Relaxed surfaces of BeZnGeSiAs4 (I-4)

Miller indices refer to the conventional cell with roughly a = 5.5 Å, c = 10.9 Å. A slab's termination, or an adsorbate's site, needn't be the most stable one. Unless it was free, the lattice is the bulk crystal's, which may come from another functional.

A (110) slab with CO added as an adsorbate (24 As, 6 Be, 1 C, 6 Ge, 1 O, 6 Si and 6 Zn atoms), relaxed in r2SCAN with the first 28 atoms held:
50
Lattice="7.7779 0 0 0 10.9138 0 0 0 25.6069" pbc="T T F"
As 3.391 4.431 5.572
Zn 4.807 2.733 6.294
As 0.065 8.417 6.351
Si 1.674 3.434 6.741
Be 3.971 5.787 7.302
Ge 3.83 10.627 7.284
As 1.727 1.232 7.461
As 6.097 6.87 7.469
As 1.843 7.089 7.643
As 5.883 1.186 7.671
Be 7.757 10.639 7.671
Ge 0.169 5.257 7.806
As 3.958 4.32 9.316
Zn 1.978 2.722 9.516
Si 5.825 2.746 9.539
Zn 5.823 8.125 9.59
As 3.84 9.601 9.6
As 7.766 9.61 9.642
Si 1.908 8.27 9.711
As 7.745 4.07 9.891
Be 3.932 10.895 11.434
As 2.098 1.337 11.546
As 5.699 1.38 11.478
Ge 3.902 5.526 11.492
Ge 7.765 0.069 11.615
As 1.791 6.794 11.561
As 5.968 6.837 11.629
Be 7.735 5.438 11.673
As 3.902 9.515 13.273
Si 1.992 2.816 13.388
As 3.908 4.151 13.447
Zn 5.886 2.724 13.458
As 0.069 4.143 13.465
Zn 1.878 8.16 13.628
Si 5.839 8.173 13.592
As 7.704 9.762 13.793
Ge 3.913 0.034 15.221
Be 3.937 5.162 15.428
As 5.791 6.591 15.434
As 2.093 1.655 15.47
As 5.725 1.564 15.595
As 2.04 6.513 15.597
Be 7.73 0.279 15.774
Ge 7.763 5.062 15.796
Si 1.863 8.548 16.577
C 3.564 9.483 16.594
As 3.895 3.02 16.743
Zn 6.352 8.35 16.921
O 4.456 9.076 17.341
As 0.284 9.832 17.573

A (110) slab with CO added as an adsorbate (24 As, 6 Be, 1 C, 6 Ge, 1 O, 6 Si and 6 Zn atoms), relaxed in r2SCAN with the first 28 atoms held:
50
Lattice="7.7779 0 0 0 10.9138 0 0 0 25.6069" pbc="T T F"
As 3.391 4.431 5.572
Zn 4.807 2.733 6.294
As 0.065 8.417 6.351
Si 1.674 3.434 6.741
Be 3.971 5.787 7.302
Ge 3.83 10.627 7.284
As 1.727 1.232 7.461
As 6.097 6.87 7.469
As 1.843 7.089 7.643
As 5.883 1.186 7.671
Be 7.757 10.639 7.671
Ge 0.169 5.257 7.806
As 3.958 4.32 9.316
Zn 1.978 2.722 9.516
Si 5.825 2.746 9.539
Zn 5.823 8.125 9.59
As 3.84 9.601 9.6
As 7.766 9.61 9.642
Si 1.908 8.27 9.711
As 7.745 4.07 9.891
Be 3.932 10.895 11.434
As 2.098 1.337 11.546
As 5.699 1.38 11.478
Ge 3.902 5.526 11.492
Ge 7.765 0.069 11.615
As 1.791 6.794 11.561
As 5.968 6.837 11.629
Be 7.735 5.438 11.673
As 3.934 9.556 13.23
Si 1.963 2.829 13.379
Zn 5.833 2.667 13.545
As 0.031 4.157 13.518
As 3.888 4.162 13.493
Zn 1.924 8.212 13.53
Si 5.843 8.195 13.578
As 7.74 9.724 13.742
Ge 3.733 10.73 15.326
As 2.004 1.619 15.414
Be 3.755 5.286 15.412
As 5.751 6.664 15.468
As 5.739 1.197 15.596
As 2.101 6.803 15.595
Be 0.024 0.204 15.711
Ge 0.058 5.203 15.847
Si 2.236 8.939 16.424
Zn 6.907 8.195 16.82
C 5.075 2.659 16.87
As 3.174 3.331 16.858
O 5.862 3.236 17.565
As 0.525 9.91 17.583

A (110) slab with CO added as an adsorbate (24 As, 6 Be, 1 C, 6 Ge, 1 O, 6 Si and 6 Zn atoms), relaxed in r2SCAN with the first 28 atoms held:
50
Lattice="7.7779 0 0 0 10.9138 0 0 0 25.6069" pbc="T T F"
As 3.391 4.431 5.572
Zn 4.807 2.733 6.294
As 0.065 8.417 6.351
Si 1.674 3.434 6.741
Be 3.971 5.787 7.302
Ge 3.83 10.627 7.284
As 1.727 1.232 7.461
As 6.097 6.87 7.469
As 1.843 7.089 7.643
As 5.883 1.186 7.671
Be 7.757 10.639 7.671
Ge 0.169 5.257 7.806
As 3.958 4.32 9.316
Zn 1.978 2.722 9.516
Si 5.825 2.746 9.539
Zn 5.823 8.125 9.59
As 3.84 9.601 9.6
As 7.766 9.61 9.642
Si 1.908 8.27 9.711
As 7.745 4.07 9.891
Be 3.932 10.895 11.434
As 2.098 1.337 11.546
As 5.699 1.38 11.478
Ge 3.902 5.526 11.492
Ge 7.765 0.069 11.615
As 1.791 6.794 11.561
As 5.968 6.837 11.629
Be 7.735 5.438 11.673
As 3.905 9.475 13.136
Si 1.975 2.821 13.423
As 0.023 4.136 13.52
As 3.888 4.186 13.542
Zn 1.866 8.21 13.527
Si 5.861 8.248 13.505
Zn 5.799 2.653 13.572
As 7.704 9.775 13.749
Ge 3.684 10.59 15.231
As 1.964 1.453 15.386
Be 3.922 5.53 15.403
As 5.824 6.804 15.383
As 5.545 1.226 15.634
As 2.077 6.811 15.571
Be 7.708 0.207 15.77
Ge 0.03 5.234 15.814
Si 2.179 8.933 16.436
C 4.11 4.589 16.927
Zn 6.849 8.295 16.852
As 3.692 2.249 17.032
As 0.508 9.94 17.642
O 4.459 4.86 18.012

A (110) slab with CO added as an adsorbate (24 As, 6 Be, 1 C, 6 Ge, 1 O, 6 Si and 6 Zn atoms), relaxed in r2SCAN with the first 28 atoms held:
50
Lattice="7.7779 0 0 0 10.9138 0 0 0 25.6069" pbc="T T F"
As 3.391 4.431 5.572
Zn 4.807 2.733 6.294
As 0.065 8.417 6.351
Si 1.674 3.434 6.741
Be 3.971 5.787 7.302
Ge 3.83 10.627 7.284
As 1.727 1.232 7.461
As 6.097 6.87 7.469
As 1.843 7.089 7.643
As 5.883 1.186 7.671
Be 7.757 10.639 7.671
Ge 0.169 5.257 7.806
As 3.958 4.32 9.316
Zn 1.978 2.722 9.516
Si 5.825 2.746 9.539
Zn 5.823 8.125 9.59
As 3.84 9.601 9.6
As 7.766 9.61 9.642
Si 1.908 8.27 9.711
As 7.745 4.07 9.891
Be 3.932 10.895 11.434
As 2.098 1.337 11.546
As 5.699 1.38 11.478
Ge 3.902 5.526 11.492
Ge 7.765 0.069 11.615
As 1.791 6.794 11.561
As 5.968 6.837 11.629
Be 7.735 5.438 11.673
As 3.93 9.589 13.245
Si 1.924 2.746 13.486
Zn 5.813 2.698 13.543
As 0.024 4.142 13.515
Zn 1.942 8.214 13.512
Si 5.86 8.263 13.495
As 3.843 4.163 13.555
As 7.747 9.694 13.692
Be 3.847 5.87 15.001
Ge 3.648 10.791 15.341
As 5.827 6.796 15.379
As 5.791 1.154 15.528
As 1.869 1.55 15.507
Be 0.078 0.137 15.585
As 2.038 6.868 15.638
Ge 7.776 5.169 15.818
Si 2.196 9.018 16.455
Zn 6.84 8.328 16.823
As 5.132 2.829 17.196
As 0.489 9.966 17.627
C 6.689 2.557 18.083
O 7.654 2.448 18.702

A (110) slab with CO added as an adsorbate (24 As, 6 Be, 1 C, 6 Ge, 1 O, 6 Si and 6 Zn atoms), relaxed in r2SCAN with the first 28 atoms held:
50
Lattice="7.7779 0 0 0 10.9138 0 0 0 25.6069" pbc="T T F"
As 3.391 4.431 5.572
Zn 4.807 2.733 6.294
As 0.065 8.417 6.351
Si 1.674 3.434 6.741
Be 3.971 5.787 7.302
Ge 3.83 10.627 7.284
As 1.727 1.232 7.461
As 6.097 6.87 7.469
As 1.843 7.089 7.643
As 5.883 1.186 7.671
Be 7.757 10.639 7.671
Ge 0.169 5.257 7.806
As 3.958 4.32 9.316
Zn 1.978 2.722 9.516
Si 5.825 2.746 9.539
Zn 5.823 8.125 9.59
As 3.84 9.601 9.6
As 7.766 9.61 9.642
Si 1.908 8.27 9.711
As 7.745 4.07 9.891
Be 3.932 10.895 11.434
As 2.098 1.337 11.546
As 5.699 1.38 11.478
Ge 3.902 5.526 11.492
Ge 7.765 0.069 11.615
As 1.791 6.794 11.561
As 5.968 6.837 11.629
Be 7.735 5.438 11.673
As 3.906 9.528 13.237
Si 1.989 2.82 13.398
Zn 5.854 2.691 13.51
As 0.063 4.16 13.528
As 3.903 4.171 13.481
Zn 1.894 8.182 13.539
Si 5.837 8.208 13.573
As 7.713 9.77 13.797
Ge 3.747 10.747 15.307
As 2.057 1.637 15.471
Be 3.899 5.217 15.456
As 5.788 6.68 15.459
As 5.594 1.43 15.636
As 2.163 6.76 15.555
Be 7.713 0.313 15.805
Ge 0.084 5.216 15.849
Si 2.332 8.915 16.572
As 3.838 2.966 16.761
Zn 6.912 8.251 16.784
As 0.493 9.956 17.611
C 3.298 8.457 18.097
O 3.91 8.136 19.004

A (110) slab with CO added as an adsorbate (24 As, 6 Be, 1 C, 6 Ge, 1 O, 6 Si and 6 Zn atoms), relaxed in r2SCAN with the first 28 atoms held:
50
Lattice="7.7779 0 0 0 10.9138 0 0 0 25.6069" pbc="T T F"
As 3.391 4.431 5.572
Zn 4.807 2.733 6.294
As 0.065 8.417 6.351
Si 1.674 3.434 6.741
Be 3.971 5.787 7.302
Ge 3.83 10.627 7.284
As 1.727 1.232 7.461
As 6.097 6.87 7.469
As 1.843 7.089 7.643
As 5.883 1.186 7.671
Be 7.757 10.639 7.671
Ge 0.169 5.257 7.806
As 3.958 4.32 9.316
Zn 1.978 2.722 9.516
Si 5.825 2.746 9.539
Zn 5.823 8.125 9.59
As 3.84 9.601 9.6
As 7.766 9.61 9.642
Si 1.908 8.27 9.711
As 7.745 4.07 9.891
Be 3.932 10.895 11.434
As 2.098 1.337 11.546
As 5.699 1.38 11.478
Ge 3.902 5.526 11.492
Ge 7.765 0.069 11.615
As 1.791 6.794 11.561
As 5.968 6.837 11.629
Be 7.735 5.438 11.673
As 3.93 9.596 13.243
Si 1.941 2.741 13.481
Zn 5.821 2.734 13.535
As 0.05 4.153 13.522
As 3.841 4.168 13.524
Zn 1.953 8.212 13.505
Si 5.841 8.249 13.502
As 7.739 9.668 13.673
Be 3.936 5.553 15.351
As 5.848 6.785 15.376
Ge 3.615 10.772 15.35
Be 0.086 0.092 15.546
As 5.784 1.101 15.506
As 1.849 1.537 15.502
As 2.114 6.853 15.581
Ge 0.075 5.234 15.816
Si 2.205 8.977 16.467
O 4.072 4.395 16.577
Zn 6.875 8.285 16.828
C 4.743 3.502 16.99
As 0.494 9.954 17.613
As 5.767 2.262 17.705

A (110) slab (24 As, 6 Be, 6 Ge, 6 Si and 6 Zn atoms), relaxed in r2SCAN with the first 28 atoms held:
48
Lattice="7.7779 0 0 0 10.9138 0 0 0 25.6069" pbc="T T F"
As 3.391 4.431 5.572
Zn 4.807 2.733 6.294
As 0.065 8.417 6.351
Si 1.674 3.434 6.741
Be 3.971 5.787 7.302
Ge 3.83 10.627 7.284
As 1.727 1.232 7.461
As 6.097 6.87 7.469
As 1.843 7.089 7.643
As 5.883 1.186 7.671
Be 7.757 10.639 7.671
Ge 0.169 5.257 7.806
As 3.958 4.32 9.316
Zn 1.978 2.722 9.516
Si 5.825 2.746 9.539
Zn 5.823 8.125 9.59
As 3.84 9.601 9.6
As 7.766 9.61 9.642
Si 1.908 8.27 9.711
As 7.745 4.07 9.891
Be 3.932 10.895 11.434
As 2.098 1.337 11.546
As 5.699 1.38 11.478
Ge 3.902 5.526 11.492
Ge 7.765 0.069 11.615
As 1.791 6.794 11.561
As 5.968 6.837 11.629
Be 7.735 5.438 11.673
As 3.925 9.528 13.218
Si 1.981 2.814 13.396
Zn 5.843 2.667 13.517
As 0.048 4.145 13.509
As 3.901 4.153 13.465
Zn 1.913 8.18 13.589
Si 5.844 8.204 13.567
As 7.711 9.78 13.792
Ge 3.722 10.713 15.304
Be 3.916 5.183 15.436
As 5.787 6.647 15.434
As 2.05 1.636 15.463
As 5.572 1.417 15.64
As 2.165 6.69 15.638
Be 7.706 0.34 15.806
Ge 0.062 5.176 15.825
Si 2.215 8.889 16.365
As 3.826 2.964 16.757
Zn 6.858 8.199 16.81
As 0.503 9.89 17.535

A (110) slab (24 As, 6 Be, 6 Ge, 6 Si and 6 Zn atoms), relaxed in HSE06+D4 with the first 28 atoms held:
48
Lattice="7.7779 0 0 0 10.9138 0 0 0 25.6069" pbc="T T F"
As 3.391 4.431 5.572
Zn 4.807 2.733 6.294
As 0.065 8.417 6.351
Si 1.674 3.434 6.741
Be 3.971 5.787 7.302
Ge 3.83 10.627 7.284
As 1.727 1.232 7.461
As 6.097 6.87 7.469
As 1.843 7.089 7.643
As 5.883 1.186 7.671
Be 7.757 10.639 7.671
Ge 0.169 5.257 7.806
As 3.958 4.32 9.316
Zn 1.978 2.722 9.516
Si 5.825 2.746 9.539
Zn 5.823 8.125 9.59
As 3.84 9.601 9.6
As 7.766 9.61 9.642
Si 1.908 8.27 9.711
As 7.745 4.07 9.891
Be 3.932 10.895 11.434
As 2.098 1.337 11.546
As 5.699 1.38 11.478
Ge 3.902 5.526 11.492
Ge 7.765 0.069 11.615
As 1.791 6.794 11.561
As 5.968 6.837 11.629
Be 7.735 5.438 11.673
As 3.925 9.521 13.173
Si 1.983 2.828 13.363
As 3.899 4.156 13.447
Zn 5.856 2.68 13.503
As 0.063 4.159 13.484
Zn 1.891 8.2 13.531
Si 5.843 8.213 13.539
As 7.697 9.792 13.773
Ge 3.714 10.741 15.223
As 2.04 1.642 15.408
Be 3.905 5.213 15.384
As 5.779 6.643 15.371
As 5.556 1.405 15.613
As 2.169 6.719 15.595
Be 7.702 0.347 15.741
Ge 0.068 5.195 15.784
Si 2.232 8.911 16.337
As 3.811 2.962 16.701
Zn 6.822 8.218 16.761
As 0.497 9.915 17.466

A (110) slab with CO added as an adsorbate (24 As, 6 Be, 1 C, 6 Ge, 1 O, 6 Si and 6 Zn atoms), relaxed in HSE06+D4 with the first 28 atoms held:
50
Lattice="7.7779 0 0 0 10.9138 0 0 0 25.6069" pbc="T T F"
As 3.391 4.431 5.572
Zn 4.807 2.733 6.294
As 0.065 8.417 6.351
Si 1.674 3.434 6.741
Be 3.971 5.787 7.302
Ge 3.83 10.627 7.284
As 1.727 1.232 7.461
As 6.097 6.87 7.469
As 1.843 7.089 7.643
As 5.883 1.186 7.671
Be 7.757 10.639 7.671
Ge 0.169 5.257 7.806
As 3.958 4.32 9.316
Zn 1.978 2.722 9.516
Si 5.825 2.746 9.539
Zn 5.823 8.125 9.59
As 3.84 9.601 9.6
As 7.766 9.61 9.642
Si 1.908 8.27 9.711
As 7.745 4.07 9.891
Be 3.932 10.895 11.434
As 2.098 1.337 11.546
As 5.699 1.38 11.478
Ge 3.902 5.526 11.492
Ge 7.765 0.069 11.615
As 1.791 6.794 11.561
As 5.968 6.837 11.629
Be 7.735 5.438 11.673
As 3.908 9.518 13.227
Zn 5.893 2.74 13.44
Si 1.989 2.828 13.357
As 0.079 4.155 13.442
As 3.901 4.153 13.428
Zn 1.87 8.182 13.569
Si 5.836 8.184 13.566
As 7.692 9.776 13.778
Ge 3.906 0.048 15.148
As 2.088 1.656 15.414
Be 3.922 5.179 15.383
As 5.776 6.593 15.379
As 2.034 6.531 15.538
As 5.71 1.563 15.566
Be 7.73 0.295 15.723
Ge 7.759 5.08 15.76
Si 1.861 8.553 16.536
C 3.558 9.509 16.526
As 3.876 3.02 16.685
Zn 6.343 8.353 16.874
O 4.433 9.121 17.288
As 0.284 9.847 17.514

A (110) slab with CO added as an adsorbate (24 As, 6 Be, 1 C, 6 Ge, 1 O, 6 Si and 6 Zn atoms), relaxed in HSE06+D4 with the first 28 atoms held:
50
Lattice="7.7779 0 0 0 10.9138 0 0 0 25.6069" pbc="T T F"
As 3.391 4.431 5.572
Zn 4.807 2.733 6.294
As 0.065 8.417 6.351
Si 1.674 3.434 6.741
Be 3.971 5.787 7.302
Ge 3.83 10.627 7.284
As 1.727 1.232 7.461
As 6.097 6.87 7.469
As 1.843 7.089 7.643
As 5.883 1.186 7.671
Be 7.757 10.639 7.671
Ge 0.169 5.257 7.806
As 3.958 4.32 9.316
Zn 1.978 2.722 9.516
Si 5.825 2.746 9.539
Zn 5.823 8.125 9.59
As 3.84 9.601 9.6
As 7.766 9.61 9.642
Si 1.908 8.27 9.711
As 7.745 4.07 9.891
Be 3.932 10.895 11.434
As 2.098 1.337 11.546
As 5.699 1.38 11.478
Ge 3.902 5.526 11.492
Ge 7.765 0.069 11.615
As 1.791 6.794 11.561
As 5.968 6.837 11.629
Be 7.735 5.438 11.673
As 3.94 9.552 13.19
Si 1.964 2.842 13.344
Zn 5.844 2.685 13.521
As 0.045 4.17 13.497
As 3.884 4.165 13.47
Zn 1.914 8.228 13.49
Si 5.842 8.201 13.553
As 7.727 9.735 13.726
Ge 3.732 10.742 15.263
As 2.007 1.622 15.356
Be 3.751 5.304 15.365
As 5.743 6.655 15.409
As 5.735 1.185 15.55
As 2.103 6.816 15.557
Be 0.028 0.217 15.652
Ge 0.059 5.212 15.816
Si 2.237 8.952 16.368
C 5.078 2.664 16.771
As 3.182 3.333 16.781
Zn 6.869 8.214 16.772
O 5.87 3.263 17.435
As 0.522 9.931 17.511
